Relaxed surfaces of Li2MgF4 (P4122)

Miller indices refer to the conventional cell with roughly a = 5.8 Å, c = 8.2 Å. A slab's termination, or an adsorbate's site, needn't be the most stable one. Unless it was free, the lattice is the bulk crystal's, which may come from another functional.

A (100) slab (32 F, 16 Li and 8 Mg atoms), relaxed in r2SCAN:
56
Lattice="5.8363 0 0 0 8.2109 0 0 0 25.9925" pbc="T T F"
F 1.394 6.01 7.118
F 4.458 6.146 7.119
Li 5.779 4.914 7.249
Li 0.074 7.241 7.254
Mg 2.927 6.079 8.366
F 0.106 0.208 8.548
F 5.747 3.741 8.548
F 3.002 4.104 8.623
F 2.852 8.055 8.623
Li 4.339 0.749 9.058
Li 1.513 3.203 9.06
F 4.294 6.005 9.891
F 1.559 6.155 9.89
Mg 4.457 4.066 9.988
Mg 1.397 8.094 9.986
F 1.536 1.869 10.252
F 4.318 2.081 10.252
F 5.803 3.979 11.417
F 0.051 8.18 11.417
F 3.024 3.951 11.456
Li 1.477 5.116 11.459
Li 4.377 7.043 11.459
F 2.829 8.208 11.455
Li 0.008 1.973 11.655
Mg 2.927 1.974 11.676
F 1.465 1.884 12.937
F 4.388 2.064 12.937
Li 4.596 4.026 12.967
F 4.388 5.989 12.995
F 1.466 6.17 12.995
Li 1.257 8.132 12.965
Li 0.009 6.079 14.277
Mg 2.927 6.08 14.256
Li 4.377 1.01 14.474
Li 1.477 2.938 14.473
F 3.025 4.103 14.477
F 5.802 4.075 14.516
F 0.051 8.085 14.515
F 2.829 8.057 14.477
F 4.318 5.974 15.681
F 1.536 6.186 15.68
Mg 4.457 3.988 15.946
Mg 1.397 8.172 15.944
F 1.56 1.899 16.041
F 4.295 2.049 16.043
Li 1.514 4.855 16.874
Li 4.34 7.308 16.873
F 3.002 3.949 17.31
F 2.852 8.21 17.309
F 5.748 4.314 17.384
F 0.107 7.847 17.384
Mg 2.927 1.974 17.566
Li 0.075 0.808 18.683
Li 5.78 3.135 18.679
F 4.459 1.905 18.814
F 1.395 2.04 18.813

A (100) slab (32 F, 16 Li and 8 Mg atoms), relaxed in r2SCAN:
56
Lattice="5.8363 0 0 0 8.2109 0 0 0 26.1201" pbc="T T F"
F 4.213 5.903 7.395
F 3.357 2.389 7.519
Li 4.226 3.978 7.457
Li 4.173 1.094 8.542
Li 1.833 2.935 8.576
F 5.734 4.072 8.641
Li 5.662 6.244 8.6
F 2.719 8.123 8.73
F 5.683 8.153 8.694
Mg 3.025 6.267 8.823
F 2.943 4.349 8.998
F 1.379 6.27 9.887
Mg 1.234 0.06 10.029
F 1.511 1.993 10.206
Mg 4.528 4.077 10.201
F 4.425 6.085 10.156
F 4.336 2.125 10.282
F 2.738 0.044 11.492
F 0.05 0.075 11.57
F 3.077 4.006 11.634
F 5.812 4.011 11.626
Li 1.485 5.101 11.569
Mg 2.912 2.017 11.665
Li 4.364 7.234 11.689
Li 5.817 2.028 11.786
F 1.48 1.975 12.968
F 4.331 2.061 13.014
Li 1.331 8.17 13.008
Li 4.505 4.064 13.112
F 1.505 6.167 13.106
F 4.357 6.081 13.152
Li 0.019 6.133 14.334
Li 1.472 3.129 14.431
F 5.786 4.18 14.55
Mg 2.924 6.123 14.455
F 0.024 8.116 14.494
F 2.759 8.111 14.487
Li 4.351 0.996 14.551
F 3.098 4.15 14.628
F 1.501 6.23 15.838
F 4.325 6.099 15.914
Mg 1.308 8.183 15.919
F 1.412 1.98 15.965
Mg 4.602 4.166 16.091
F 4.457 2.164 16.233
F 2.893 0.243 17.122
Mg 2.811 2.161 17.297
F 0.154 4.048 17.426
F 3.117 4.018 17.39
Li 0.175 2.139 17.52
Li 4.003 7.041 17.544
F 0.102 8.178 17.479
Li 1.664 5.199 17.579
F 2.479 6.494 18.602
F 1.623 1.798 18.725
Li 1.61 8.084 18.663

A (110) slab (48 F, 24 Li and 12 Mg atoms), relaxed in r2SCAN:
84
Lattice="8.2109 0 0 0 8.2537 0 0 0 26.7006" pbc="T T F"
F 0.207 0.676 8.02
Li 0.396 6.97 8.036
F 1.894 2.931 8.124
Li 0.052 3.247 8.144
F 4.216 5.249 8.142
F 6.137 7.09 8.139
Li 6.113 5.105 8.193
F 2.23 7.298 8.177
F 3.98 0.814 8.263
F 6.405 3.239 8.251
F 8.188 5.184 8.263
Mg 2.061 1.062 8.359
Mg 4.217 7.133 8.367
Li 3.075 4.1 9.054
Li 7.037 0.115 9.163
Mg 6.141 3.047 10.138
F 0.096 7.137 10.149
F 8.155 3.188 10.227
F 6.255 5.051 10.244
Mg 0.016 5.178 10.222
F 2.118 0.96 10.272
F 6.072 1.12 10.305
F 4.168 3.047 10.344
F 4.061 7.24 10.281
Li 4.112 0.943 10.362
F 1.99 5.203 10.376
Li 2.124 7.289 10.426
Li 1.032 2.062 11.324
Li 5.156 6.169 11.333
Li 6.163 0.952 12.221
F 6.082 3.05 12.181
F 0.088 5.229 12.21
Li 0.004 7.342 12.185
F 4.168 1.105 12.303
F 1.983 7.149 12.307
F 8.158 0.995 12.39
Mg 4.113 3.044 12.36
F 2.135 3.207 12.387
F 4.035 5.044 12.384
Mg 2.067 5.208 12.388
F 6.247 7.263 12.372
Li 7.182 4.117 13.342
Li 3.077 0.01 13.359
F 6.24 0.92 14.314
Mg 0.007 1.083 14.341
F 4.052 3.132 14.311
F 2.141 5.118 14.329
Mg 6.172 7.172 14.312
F 8.141 7.337 14.316
F 0.063 3.022 14.398
F 6.088 5.232 14.394
F 1.976 1.077 14.52
Li 2.058 3.174 14.479
Li 4.11 5.038 14.515
F 4.194 7.151 14.491
Li 5.138 2.065 15.377
Li 1.051 6.212 15.367
Li 0.006 3.184 16.338
Li 6.23 5.091 16.275
F 6.095 7.178 16.325
F 0.062 1.08 16.356
F 1.966 3.007 16.396
F 6.223 3.167 16.429
F 8.167 5.14 16.42
F 4.049 0.939 16.473
Mg 4.121 7.203 16.479
F 2.149 7.329 16.457
Mg 2.036 1.08 16.562
F 4.201 5.243 16.552
Li 2.931 4.012 17.537
Li 7.181 0.027 17.647
Mg 6.166 3.065 18.341
Mg 0.112 5.247 18.333
F 2.299 0.887 18.449
F 8.085 3.313 18.438
F 4.083 7.197 18.437
F 6.336 5.082 18.524
Li 2.008 7.275 18.507
Li 4.157 0.879 18.556
F 5.999 1.196 18.576
F 2.031 5.291 18.562
F 0.111 7.132 18.559
F 4.312 3.451 18.681
Li 4.501 5.41 18.665

A (001) slab (64 F, 32 Li and 16 Mg atoms), relaxed in r2SCAN:
112
Lattice="8.2537 0 0 0 8.2537 0 0 0 30.7418" pbc="T T F"
F 2.916 0.872 8.08
F 7.282 1.162 8.149
F 5.232 3.144 8.112
F 7.059 5.078 8.094
F 0.978 7.296 8.098
Li 6.845 7.656 8.061
F 5.01 7.212 8.249
Li 1.033 1.031 8.26
F 0.8 2.999 8.287
Mg 7.115 3.129 8.274
Li 5.043 4.999 8.282
F 3.194 5.367 8.256
Mg 2.929 7.239 8.278
Li 4.043 2.053 9.015
Li 0.098 5.988 9.11
F 7.109 7.284 9.997
F 0.97 1.099 10.221
Mg 1.103 3.037 10.216
F 7.315 3.051 10.23
Li 3.188 5.019 10.166
F 5.111 5.242 10.227
F 3.171 7.214 10.226
Mg 5.157 7.176 10.24
F 5.213 0.927 10.307
Li 7.309 0.989 10.26
F 3.038 3.107 10.281
F 1.109 5.034 10.324
Li 2.036 0.03 11.303
Li 6.169 4.145 11.295
F 7.157 0.981 12.22
F 1.091 3.215 12.21
F 3.035 5.132 12.236
F 5.26 7.34 12.202
Mg 5.212 1.107 12.275
Li 3.206 3.208 12.267
Mg 1.102 5.221 12.292
F 3.212 1.088 12.379
F 5.129 3.04 12.373
F 7.337 5.246 12.365
F 0.972 7.162 12.351
Li 7.311 7.332 12.355
Li 0.006 2.065 13.303
Li 4.133 6.191 13.308
Mg 3.039 1.098 14.349
F 5.048 1.083 14.26
F 3.125 3.034 14.288
Li 5.044 3.208 14.345
F 0.917 5.218 14.266
Mg 7.167 5.219 14.349
F 7.253 7.161 14.303
F 1.097 1.002 14.404
F 7.175 3.213 14.417
F 5.229 5.134 14.403
Li 0.929 7.329 14.352
F 3.042 7.34 14.417
Li 6.184 0.005 15.378
Li 2.057 4.122 15.364
F 3.048 0.914 16.325
F 5.224 3.125 16.338
F 7.169 5.041 16.325
F 1.102 7.246 16.339
Li 0.917 0.919 16.397
Mg 7.166 3.029 16.393
Li 5.056 5.051 16.39
F 3.126 5.22 16.439
Mg 3.04 7.162 16.393
F 7.252 1.093 16.454
F 0.921 3.044 16.482
F 5.044 7.163 16.475
Li 4.133 2.062 17.438
Li 0.007 6.19 17.434
F 1.002 1.087 18.369
F 7.339 3.039 18.363
Li 3.184 5.048 18.387
F 5.099 5.218 18.39
F 3.21 7.135 18.377
F 5.218 0.912 18.532
Li 7.332 0.919 18.474
Mg 1.085 3.02 18.466
F 3.03 3.146 18.522
F 1.134 5.04 18.54
Mg 5.228 7.159 18.45
F 7.162 7.248 18.506
Li 6.163 4.097 19.438
Li 2.042 8.236 19.447
F 1.086 3.2 20.435
F 5.236 7.346 20.418
F 7.164 1.02 20.461
F 3.188 1.075 20.512
Mg 5.23 1.09 20.526
F 5.097 3.028 20.521
Li 3.182 3.138 20.482
Mg 1.03 5.204 20.502
F 7.298 5.167 20.516
F 0.984 7.139 20.515
Li 7.315 7.362 20.576
F 2.982 5.097 20.745
Li 4.225 6.392 21.632
Li 8.17 2.074 21.727
Mg 2.988 0.998 22.468
F 4.927 1.128 22.455
Li 5.16 3.096 22.482
Mg 7.056 5.141 22.464
F 0.883 5.169 22.493
F 7.321 7.014 22.486
Li 0.916 7.381 22.46
F 1.105 0.982 22.63
F 3.155 2.965 22.593
F 5.105 5.085 22.644
F 2.932 7.302 22.648
F 7.043 3.254 22.662
Li 2.718 4.724 22.681

A (210) slab (64 F, 32 Li and 16 Mg atoms), relaxed in r2SCAN:
112
Lattice="8.2109 0 0 0 13.0503 0 0 0 25.9722" pbc="T T F"
F 6.234 9.316 6.963
Mg 6.251 10.986 7.771
F 0.001 11.252 7.754
Li 5.508 8.051 7.958
F 4.34 11.272 7.957
F 6.344 12.963 8.051
F 6.301 6.478 8.404
Li 8.078 6.666 8.457
Mg 0.029 13.046 8.511
F 1.98 0.135 8.64
Li 0.948 9.921 8.606
Li 4.317 0.056 8.653
F 8.082 1.801 9.034
F 4.233 1.888 8.969
F 0.345 8.291 9.044
F 4.059 8.54 8.973
Li 2.278 2.021 9.265
Li 6.142 2.082 9.301
F 2.236 3.801 9.62
F 6.154 10.46 9.643
Mg 4.167 10.344 9.701
Li 4.052 3.632 9.816
F 6.002 3.9 9.786
F 2.166 10.543 9.815
Li 3.358 7.359 10.116
Mg 6.177 5.781 10.227
F 8.189 5.953 10.226
F 4.021 12.243 10.395
F 0.107 12.414 10.352
F 4.212 5.793 10.451
Mg 2.082 12.436 10.523
Li 1.139 4.49 10.899
F 1.995 1.256 11.038
Li 0.067 1.536 10.961
F 6.287 7.647 10.954
Mg 0.017 7.878 10.956
F 6.336 1.429 11.087
Li 7.175 11.071 11.087
F 1.996 7.824 11.21
F 4.084 9.771 11.577
F 4.187 3.312 11.705
Li 6.193 3.27 11.654
F 0.092 9.693 11.651
F 0.004 3.251 11.75
Li 2.092 9.818 11.816
F 6.117 5.184 12.168
Li 5.217 8.456 12.313
F 2.162 11.693 12.306
Li 3.109 1.963 12.374
Mg 4.14 5.131 12.359
F 2.167 5.292 12.399
Li 4.154 11.592 12.385
F 6.104 11.815 12.389
Mg 6.16 0.655 12.843
F 0.096 7.24 12.87
F 8.154 0.783 13.017
F 4.049 7.048 12.956
F 4.202 0.59 13.102
Mg 2.055 7.175 13.129
F 6.272 2.538 13.573
Mg 0.035 2.699 13.614
Li 7.215 5.867 13.598
F 1.998 9.066 13.583
Li 0.048 9.289 13.587
F 6.267 9.187 13.666
Li 1.111 12.425 13.66
F 2.011 2.647 13.804
F 4.109 4.579 14.222
Li 6.197 11.062 14.157
F 0.082 4.518 14.267
Li 2.088 4.56 14.318
F 4.197 11.187 14.321
F 8.189 11.11 14.396
F 6.101 0.006 14.762
F 2.231 6.401 14.885
F 6.101 6.574 14.934
Li 3.069 9.809 14.885
F 2.181 0.184 15.018
Li 4.173 6.294 15.012
Mg 4.123 13.002 15.016
Li 5.245 3.341 15.073
Mg 6.188 8.445 15.45
F 0.107 2.037 15.522
F 4.213 8.467 15.62
F 8.127 8.637 15.577
F 4.083 1.877 15.746
Mg 2.072 2.049 15.745
Li 7.463 0.471 15.856
F 1.896 3.93 16.187
Li 8.158 4.198 16.156
F 6.272 10.338 16.158
F 2.049 10.421 16.329
Mg 0.061 10.537 16.271
F 6.341 4.029 16.353
Li 2.037 5.748 16.671
Li 6.383 5.809 16.707
F 3.977 6.029 16.939
F 4.45 12.59 16.928
F 0.128 5.943 17.004
F 8.165 12.341 17
F 6.085 7.695 17.332
Li 0.211 7.774 17.319
Li 5.054 10.96 17.367
Li 3.972 1.165 17.515
Mg 4.134 7.834 17.461
F 2.195 1.352 17.568
F 2.239 7.917 17.922
F 0.234 9.608 18.015
Li 1.402 12.83 18.014
F 4.106 9.628 18.218
Mg 2.145 9.895 18.201
F 2.128 11.565 19.009
